Relaxed surfaces of Fe5Si2B (I4/mcm)

Miller indices refer to the conventional cell with roughly a = 8.7 Å, c = 4.4 Å. A slab's termination, or an adsorbate's site, needn't be the most stable one. Unless it was free, the lattice is the bulk crystal's, which may come from another functional.

A (101) slab (12 B, 60 Fe and 24 Si atoms), relaxed in r2SCAN:
96
Lattice="6.548 0 0 1.4878 13.0142 0 0 0 25.4107" pbc="T T F"
Fe 1.365 3.522 7.271
Fe 2.108 10.029 7.271
Fe 5.683 4.723 7.549
Fe 6.427 11.23 7.549
Si 5.012 0.587 7.557
Si 5.756 7.094 7.556
Fe 3.747 2.566 7.755
Fe 4.491 9.073 7.755
Si 3.181 4.819 7.946
Si 3.925 11.327 7.946
B 1.719 1.57 8.13
Fe 1.33 6.249 8.06
B 2.463 8.078 8.13
Fe 2.074 12.756 8.06
Fe 6.327 2.284 8.533
Fe 7.07 8.791 8.533
Fe 3.068 0.296 8.966
Fe 3.812 6.803 8.966
Si 0.497 4.321 9.51
Si 1.241 10.828 9.51
Fe 4.742 4.261 9.625
Fe 5.486 10.768 9.625
Fe 2.269 2.857 9.684
Fe 3.013 9.364 9.684
B 1.073 0.982 9.816
B 1.817 7.489 9.816
Fe 5.628 0.02 9.937
Fe 6.372 6.527 9.937
Si 4.367 1.932 10.104
Si 5.111 8.439 10.104
Fe 2.306 5.427 10.426
Fe 3.05 11.935 10.425
Fe 6.468 2.397 11.05
Fe 7.212 8.904 11.05
Si 4.397 5.867 11.355
Si 5.141 12.374 11.355
B 0.437 0.373 11.574
Fe 2.384 1.26 11.61
B 1.181 6.88 11.573
Fe 3.128 7.767 11.61
Fe 4.022 3.597 11.697
Fe 4.766 10.104 11.697
Fe 6.515 5.002 11.904
Fe 7.259 11.509 11.904
Si 1.703 3.453 12.065
Si 2.447 9.96 12.065
Fe 4.933 1.001 12.448
Fe 5.677 7.508 12.448
Fe 2.359 5.506 12.963
Fe 3.103 12.013 12.963
Si 5.589 3.054 13.346
Si 6.333 9.561 13.346
Fe 0.777 1.506 13.507
Fe 1.52 8.013 13.507
Fe 3.27 2.91 13.713
Fe 4.014 9.417 13.713
Fe 4.908 5.247 13.8
B 6.855 6.134 13.837
Fe 5.652 11.754 13.8
B 7.598 12.641 13.838
Si 2.895 0.641 14.056
Si 3.638 7.148 14.056
Fe 0.824 4.11 14.361
Fe 1.568 10.617 14.361
Fe 4.985 1.08 14.985
Fe 5.729 7.587 14.985
Si 2.924 4.575 15.307
Si 3.668 11.082 15.307
Fe 1.664 6.487 15.474
Fe 2.407 12.994 15.473
B 6.219 5.525 15.595
B 6.962 12.033 15.595
Fe 5.023 3.65 15.727
Fe 5.767 10.157 15.727
Fe 2.55 2.247 15.786
Fe 3.293 8.754 15.786
Si 6.795 2.186 15.901
Si 7.539 8.693 15.901
Fe 4.224 6.211 16.445
Fe 4.968 12.718 16.445
Fe 0.965 4.223 16.878
Fe 1.709 10.731 16.878
B 5.573 4.937 17.281
B 6.317 11.444 17.281
Fe 5.962 0.259 17.351
Fe 6.706 6.766 17.351
Si 4.111 1.688 17.464
Si 4.855 8.195 17.464
Fe 3.545 3.941 17.656
Fe 4.289 10.449 17.656
Fe 1.609 1.784 17.862
Si 2.28 5.921 17.854
Fe 2.353 8.291 17.861
Si 3.024 12.428 17.854
Fe 5.927 2.985 18.14
Fe 6.671 9.493 18.14

A (112) slab (12 B, 60 Fe and 24 Si atoms, net moment 1.9 μB), relaxed in r2SCAN with the first 38 atoms held:
96
Lattice="6.548 0 0 0 12.3329 0 0 0 26.1486" pbc="T T F"
B 6.176 0 10.767
Si 2.902 1.003 10.767
Si 2.902 5.163 10.767
B 6.176 6.166 10.767
Fe 4.183 7.033 11.226
Fe 4.183 11.467 11.226
Fe 4.995 1.711 11.516
Fe 4.995 4.455 11.516
Si 4.872 9.25 11.472
Fe 2.529 3.083 11.809
Fe 2.531 9.25 11.803
Si 0.188 3.083 12.14
Fe 0.065 7.878 12.096
Fe 0.065 10.622 12.096
Fe 0.877 0.866 12.386
Fe 0.877 5.3 12.386
B 5.432 0 12.845
B 5.432 6.166 12.845
Si 2.158 7.169 12.845
Si 2.158 11.33 12.845
Fe 3.439 0.866 13.304
Fe 3.439 5.3 13.304
Si 4.128 3.083 13.55
Fe 4.251 7.878 13.594
Fe 4.251 10.622 13.594
Fe 1.787 3.083 13.881
Fe 1.785 9.25 13.887
Fe 5.869 1.711 14.174
Fe 5.869 4.455 14.174
Si 5.992 9.25 14.218
Fe 0.133 7.033 14.464
Fe 0.133 11.467 14.464
B 4.688 0 14.923
Si 1.414 1.003 14.923
Si 1.414 5.163 14.923
B 4.688 6.166 14.923
Fe 2.695 7.033 15.381
Fe 2.695 11.467 15.381
Si 6.316 9.25 7.097
Si 1.875 3.083 7.345
Fe 5.715 6.968 7.299
Fe 5.715 11.532 7.299
Fe 4.057 9.25 7.378
Fe 4.302 3.083 7.454
Fe 6.452 1.817 7.666
Fe 6.452 4.349 7.666
Fe 1.415 7.929 8.11
Fe 1.415 10.571 8.11
Fe 2.276 0.962 8.347
Fe 2.276 5.205 8.347
Si 3.612 7.154 8.459
Si 3.612 11.345 8.459
B 0.309 0.01 8.854
B 0.309 6.156 8.854
Fe 4.846 0.853 9.188
Fe 4.846 5.313 9.188
Fe 3.141 3.083 9.508
Fe 5.688 7.893 9.479
Fe 5.688 10.606 9.479
Si 5.491 3.083 9.556
Fe 3.282 9.25 9.592
Fe 0.78 1.73 10.063
Fe 0.78 4.436 10.063
Si 0.903 9.25 10.178
Fe 1.631 7.033 10.343
Fe 1.631 11.467 10.343
Fe 3.513 1.739 15.607
Fe 3.513 4.427 15.607
Si 3.418 9.25 15.565
Fe 1.054 3.083 16.06
Fe 1.007 9.25 16.091
Si 5.28 3.083 16.249
Fe 5.205 7.897 16.202
Fe 5.205 10.603 16.202
Fe 6.021 0.864 16.483
Fe 6.021 5.303 16.483
B 4.054 0.014 16.779
B 4.054 6.152 16.779
Si 0.71 7.154 17.19
Si 0.71 11.345 17.19
Fe 2.062 0.905 17.475
Fe 2.062 5.261 17.475
Fe 2.869 7.885 17.633
Fe 2.869 10.614 17.633
Si 2.803 3.083 17.652
Fe 4.586 1.671 18.227
Fe 0.208 3.083 18.217
Fe 4.586 4.496 18.227
Fe 0.239 9.25 18.315
B 3.445 0.014 18.514
B 3.445 6.152 18.514
Fe 5.202 7.046 18.489
Si 4.517 9.25 18.496
Fe 5.202 11.453 18.489
Si 0.168 0.81 18.891
Si 0.168 5.356 18.891

A (100) slab (12 B, 60 Fe and 24 Si atoms), relaxed in r2SCAN:
96
Lattice="4.414 0 0 0 17.439 0 0 0 26.5196" pbc="T T F"
Fe 0 0.699 7.171
Fe 0 9.419 7.171
Fe 2.207 8.223 7.29
Fe 2.207 16.943 7.29
Si 0 2.97 7.389
Si 2.207 5.887 7.412
Si 0 11.689 7.389
Si 2.207 14.607 7.412
Fe 2.207 1.777 8.141
Fe 2.207 10.497 8.141
Fe 0 6.802 8.221
Fe 0 15.522 8.221
Fe 1.103 4.405 8.858
Fe 3.311 4.405 8.858
B 0.94 8.671 8.93
B 3.474 8.671 8.93
Fe 1.103 13.124 8.858
Fe 3.311 13.124 8.858
B 0.94 17.39 8.93
B 3.474 17.39 8.93
Fe 0 1.885 9.529
Fe 2.207 6.926 9.544
Fe 0 10.605 9.529
Fe 2.207 15.646 9.544
Si 2.207 2.903 10.301
Si 2.207 11.623 10.301
Si 0 5.838 10.373
Si 0 14.557 10.373
Fe 2.207 0.623 10.706
Fe 0 8.105 10.749
Fe 2.207 9.343 10.706
Fe 0 16.825 10.749
Fe 0 3.755 11.421
Fe 2.207 4.97 11.422
Fe 0 12.475 11.421
Fe 2.207 13.689 11.422
Si 0 1.466 11.816
Si 2.207 7.249 11.814
Si 0 10.186 11.816
Si 2.207 15.969 11.814
Fe 2.207 2.531 12.612
Fe 2.207 11.251 12.612
Fe 0 6.146 12.658
Fe 0 14.865 12.658
Fe 1.106 -0.001 13.26
Fe 3.308 -0.001 13.26
B 1.21 4.359 13.26
B 3.204 4.359 13.26
Fe 1.106 8.718 13.26
Fe 3.308 8.718 13.26
B 1.21 13.078 13.26
B 3.204 13.078 13.26
Fe 0 2.572 13.862
Fe 2.207 6.186 13.907
Fe 0 11.291 13.862
Fe 2.207 14.905 13.907
Si 2.207 1.468 14.706
Si 0 7.251 14.703
Si 2.207 10.187 14.706
Si 0 15.97 14.703
Fe 2.207 3.748 15.098
Fe 0 4.962 15.099
Fe 2.207 12.467 15.098
Fe 0 13.682 15.099
Fe 0 0.612 15.771
Fe 2.207 8.094 15.814
Fe 0 9.332 15.771
Fe 2.207 16.813 15.814
Si 0 2.879 16.146
Si 0 11.599 16.146
Si 2.207 5.814 16.219
Si 2.207 14.534 16.219
Fe 2.207 1.791 16.976
Fe 0 6.832 16.99
Fe 2.207 10.511 16.976
Fe 0 15.551 16.99
B 0.94 0.046 17.59
B 3.474 0.046 17.59
B 0.94 8.766 17.59
B 3.474 8.766 17.59
Fe 1.103 4.312 17.661
Fe 3.311 4.312 17.661
Fe 1.103 13.032 17.661
Fe 3.311 13.032 17.661
Fe 0 1.915 18.299
Fe 0 10.635 18.299
Fe 2.207 6.94 18.378
Fe 2.207 15.659 18.378
Si 2.207 2.83 19.107
Si 0 5.748 19.13
Si 2.207 11.549 19.107
Si 0 14.467 19.13
Fe 2.207 0.494 19.23
Fe 2.207 9.213 19.23
Fe 0 8.018 19.349
Fe 0 16.737 19.349

A (110) slab (4 B, 20 Fe and 8 Si atoms, net moment 4.2 μB), relaxed in r2SCAN with the first 13 atoms held:
32
Lattice="4.414 0 0 2.207 6.1648 0 0 0 25.1008" pbc="T T F"
Fe 2.207 0.859 10.492
Fe 2.207 5.305 10.492
Si 4.414 0.99 11.864
Fe 3.314 3.082 11.864
Fe 5.514 3.082 11.864
Si 4.414 5.175 11.864
Fe 2.207 0.859 13.236
Fe 2.207 5.305 13.236
Si 2.207 3.082 13.945
Fe 4.414 1.722 14.081
Fe 4.414 4.443 14.081
B 1.104 0 14.948
B 3.311 0 14.948
Fe 4.414 0.69 7.109
Fe 4.414 5.475 7.109
Si 4.414 3.082 7.528
Fe 2.207 1.682 7.893
Fe 2.207 4.483 7.893
B 1.104 0 8.859
B 3.311 0 8.859
Fe 4.414 1.775 9.605
Fe 4.414 4.389 9.605
Si 2.207 3.082 9.786
Fe 2.207 1.678 15.821
Fe 2.207 4.487 15.821
Si 4.414 3.082 15.875
Fe 4.414 0.86 16.739
Fe 4.414 5.305 16.739
Fe 1.12 3.082 17.873
Fe 3.294 3.082 17.873
Si 2.207 0.989 18.145
Si 2.207 5.175 18.145

A (110) slab (8 B, 40 Fe and 16 Si atoms, net moment 6.1 μB), relaxed in r2SCAN:
64
Lattice="4.414 0 0 0 12.3296 0 0 0 26.4729" pbc="T T F"
Si 2.207 7.168 6.984
Si 2.207 11.326 6.984
Fe 1.124 9.247 7.196
Fe 3.29 9.247 7.196
Fe 0 6.964 8.294
Fe 0 11.53 8.294
Fe 2.207 0.697 8.559
Fe 2.207 5.468 8.559
Si 2.207 3.082 8.853
Si 0 9.247 9.185
Fe 0 1.737 9.254
Fe 0 4.428 9.254
Fe 2.207 7.838 9.309
Fe 2.207 10.657 9.309
B 0.922 0.01 10.15
B 3.493 0.01 10.15
B 0.922 6.155 10.15
B 3.493 6.155 10.15
Fe 2.207 1.778 10.982
Fe 2.207 4.387 10.982
Fe 0 7.887 11.013
Fe 0 10.607 11.013
Si 0 3.082 11.159
Si 2.207 9.247 11.175
Fe 2.207 6.98 11.832
Fe 2.207 11.514 11.832
Fe 0 0.867 11.902
Fe 0 5.298 11.902
Si 2.207 1.018 13.241
Fe 1.105 3.082 13.231
Fe 3.309 3.082 13.231
Si 2.207 5.147 13.241
Si 0 7.182 13.232
Fe 1.102 9.247 13.242
Fe 3.312 9.247 13.242
Si 0 11.312 13.232
Fe 0 0.815 14.641
Fe 0 5.35 14.641
Fe 2.207 7.032 14.57
Fe 2.207 11.463 14.57
Si 0 3.082 15.298
Si 2.207 9.247 15.314
Fe 2.207 1.722 15.459
Fe 2.207 4.442 15.459
Fe 0 7.943 15.491
Fe 0 10.552 15.491
B 1.285 6.175 16.323
B 3.129 6.175 16.323
B 1.285 12.319 16.323
B 3.129 12.319 16.323
Fe 0 1.673 17.163
Fe 0 4.492 17.163
Fe 2.207 7.902 17.218
Fe 2.207 10.593 17.218
Si 2.207 3.082 17.288
Si 0 9.247 17.62
Fe 0 6.862 17.914
Fe 0 11.633 17.914
Fe 2.207 0.8 18.179
Fe 2.207 5.365 18.179
Fe 1.083 3.082 19.277
Fe 3.331 3.082 19.277
Si 0 1.003 19.489
Si 0 5.161 19.489
